Relaxed surfaces of CaBa2Mg2As2F4 (I4/mmm)

Miller indices refer to the conventional cell with roughly a = 4.2 Å, c = 25.1 Å. A slab's termination, or an adsorbate's site, needn't be the most stable one. Unless it was free, the lattice is the bulk crystal's, which may come from another functional.

A (105) slab (8 As, 8 Ba, 4 Ca, 16 F and 8 Mg atoms), relaxed in r2SCAN:
44
Lattice="4.2422 0 0 -2.1211 16.4107 0 0 0 27.1905" pbc="T T F"
Mg 2.121 11.62 7.826
F 0 1.633 8.187
F 2.121 4.712 8.264
As 2.121 9.015 8.358
As 0 12.872 8.611
Ba 2.121 15.55 8.653
Ba 0 6.121 8.932
Ca 2.121 2.609 9.154
Mg 0 10.188 9.313
F 2.121 0.253 9.66
F 0 3.631 9.872
Mg 2.121 8.85 10.992
F 2.121 15.366 11.183
F 2.121 2.24 11.427
Ba 2.121 12.767 11.619
As 2.121 6.266 11.757
As 0 10.07 12.047
Ca 0 16.346 12.13
Ba 0 3.523 12.438
Mg 0 7.499 12.746
F 0 14.012 12.689
F 0 0.907 12.949
F 2.121 12.686 14.241
Mg 2.121 6.094 14.444
F 0 15.991 14.502
Ba 2.121 10.07 14.752
As 2.121 3.523 15.144
Ca 0 13.657 15.06
As 0 7.327 15.434
Ba 0 0.826 15.572
F 0 11.353 15.763
F 2.121 14.638 16.008
Mg 0 4.743 16.198
F 2.121 9.962 17.319
F 0 13.34 17.531
Mg 2.121 3.405 17.878
Ca 0 10.983 18.037
Ba 2.121 7.471 18.258
Ba 2.121 14.453 18.537
As 2.121 0.721 18.579
As 0 4.578 18.832
F 0 8.88 18.927
F 2.121 11.959 19.003
Mg 0 1.973 19.365

A (103) slab (6 As, 6 Ba, 3 Ca, 12 F and 6 Mg atoms), relaxed in r2SCAN:
33
Lattice="4.2422 0 0 -2.1211 14.0473 0 0 0 26.6936" pbc="T T F"
As 0 3.757 7.746
Mg 2.121 4.997 8.189
F 2.121 13.826 8.613
Ba 2.121 1.295 8.919
F 0 10.91 9.241
Ca 2.121 12.062 9.975
Mg 0 4.479 10.248
Ba 0 8.585 10.202
F 0 13.203 10.492
As 2.121 6 10.856
F 2.121 9.91 10.958
As 0 2.199 11.743
Mg 2.121 3.658 12.32
F 2.121 12.294 12.277
F 0 9.055 12.696
Ba 0 13.808 12.974
Ca 2.121 10.204 13.347
Ba 0 6.6 13.72
F 0 11.353 13.998
Mg 0 2.702 14.374
F 2.121 8.114 14.416
As 2.121 4.162 14.95
F 2.121 10.499 15.735
As 0 0.361 15.837
F 0 7.205 16.202
Mg 2.121 1.882 16.445
Ba 0 11.823 16.492
Ca 2.121 8.346 16.719
F 0 9.498 17.453
Ba 0 5.065 17.775
F 2.121 6.583 18.081
Mg 0 1.363 18.504
As 2.121 2.604 18.947

A (107) slab (8 As, 8 Ba, 4 Ca, 16 F and 8 Mg atoms), relaxed in r2SCAN with the first 16 atoms held:
44
Lattice="4.2422 0 0 -2.1211 19.4239 0 0 0 26.4315" pbc="T T F"
F 2.121 13.723 11.385
Mg 0 5.659 11.694
Ba 2.121 0.219 11.824
As 0 3.013 11.847
F 0 17.019 12.003
F 0 12.101 12.752
As 2.121 6.682 12.908
Ba 0 9.477 12.931
Mg 2.121 4.037 13.061
F 2.121 15.397 13.37
Ca 2.121 12.938 13.745
F 2.121 10.48 14.12
Mg 0 2.416 14.429
Ba 0 16.4 14.559
As 2.121 19.195 14.583
F 0 13.776 14.738
F 0 2.117 8.185
Ca 2.121 19.268 8.7
F 2.121 17.125 8.762
Mg 0 8.918 8.966
F 2.121 0.441 9.129
Ba 2.121 3.502 9.058
As 0 6.267 9.082
As 2.121 10.026 9.935
F 0 15.189 10.105
Mg 2.121 7.281 10.259
Ba 0 12.702 10.256
F 2.121 18.671 10.83
Ca 2.121 16.138 10.856
F 0 9.038 15.439
As 2.121 3.387 15.654
Mg 2.121 0.71 15.799
Ba 0 6.403 16.027
F 2.121 12.29 16.056
Ca 2.121 9.877 16.321
F 2.121 7.71 16.789
Ba 0 13.234 17.238
Mg 2.121 18.505 17.229
F 0 10.736 17.42
As 2.121 15.816 17.613
Ba 0 2.738 18.17
F 0 5.12 18.198
As 2.121 0.101 18.402
Mg 0 16.91 18.583

A (1 1 10) slab (12 As, 12 Ba, 6 Ca, 24 F and 12 Mg atoms), relaxed in r2SCAN with the first 22 atoms held:
66
Lattice="5.9993 0 0 0 19.5394 0 0 0 25.9499" pbc="T T F"
Ba 0 1.592 11.745
As 0 13.325 11.756
F 1.5 3.741 11.978
F 4.499 3.741 11.978
Ca 0 5.724 12.014
F 1.5 7.708 12.049
F 4.499 7.708 12.049
Mg 1.5 15.494 12.014
Mg 4.499 15.494 12.014
Ba 0 9.856 12.282
As 0 17.663 12.271
As 3 11.022 13.679
Ba 3 18.829 13.668
F 1.5 1.438 13.901
F 4.499 1.438 13.901
Ca 3 3.422 13.936
Mg 1.5 13.191 13.936
Mg 4.499 13.191 13.936
F 1.5 5.405 13.972
F 4.499 5.405 13.972
Ba 3 7.554 14.205
As 3 15.36 14.194
As 0 18.139 7.813
Ba 0 6.281 7.997
Mg 1.384 0.769 8.206
Mg 4.615 0.769 8.206
F 1.439 8.333 8.222
F 4.56 8.333 8.222
As 0 2.955 8.297
F 1.32 12.085 8.339
F 4.679 12.085 8.339
Ba 0 14.353 8.506
Ca 0 10.216 8.558
Ba 3 3.815 9.845
As 3 15.605 9.816
F 1.529 6.047 9.997
F 4.47 6.047 9.997
Mg 1.492 17.808 9.951
Mg 4.508 17.808 9.951
Ca 3 8.054 10.082
F 1.536 9.956 10.244
F 4.463 9.956 10.244
As 3 0.488 10.256
Ba 3 12.181 10.322
Ba 0 16.505 15.628
As 0 8.658 15.694
F 1.464 18.729 15.706
F 4.536 18.729 15.706
Ca 0 1.092 15.868
F 1.47 3.099 15.953
F 4.529 3.099 15.953
Mg 1.508 10.877 15.999
Mg 4.491 10.877 15.999
Ba 0 5.331 16.105
As 0 13.081 16.134
Ba 3 14.332 17.444
Ca 3 18.469 17.392
F 1.68 16.6 17.611
F 4.32 16.6 17.611
F 1.56 0.813 17.727
F 4.439 0.813 17.727
As 3 6.191 17.653
Mg 1.616 8.376 17.744
Mg 4.383 8.376 17.744
Ba 3 2.865 17.953
As 3 10.546 18.136
